Relaxed structures: Mg2CdPCl3

In Mg2CdPCl3, a fraction x of the Cl atoms was replaced by I. Every composition used one cell of 14 atoms with 6 of these sites, and the atoms and the lattice relaxed.

Mg2CdPI3 (P4/mmm), relaxed in PBE (VASP):
{"group": "P4/mmm", "cell": {"a": 5.923, "c": 5.788}, "sites": [["Cd", "1d", 0.5, 0.5, 0.5], ["I", "1a", 0, 0, 0], ["I", "2e", 0, 0.5, 0.5], ["Mg", "2f", 0, 0.5, 0], ["P", "1c", 0.5, 0.5, 0]]}
